Relaxed crystal structures

LuFe12B6 (R-3m), relaxed in r2SCAN:
{"group": "R-3m", "cell": {"a": 9.602, "c": 7.374}, "sites": [["Lu", "3a", 0, 0, 0], ["Fe", "18g", 0.3757, 0, 0.5], ["Fe", "18h", 0.0888, 0.9112, 0.3567], ["B", "18h", 0.1558, 0.8442, 0.6056]]}
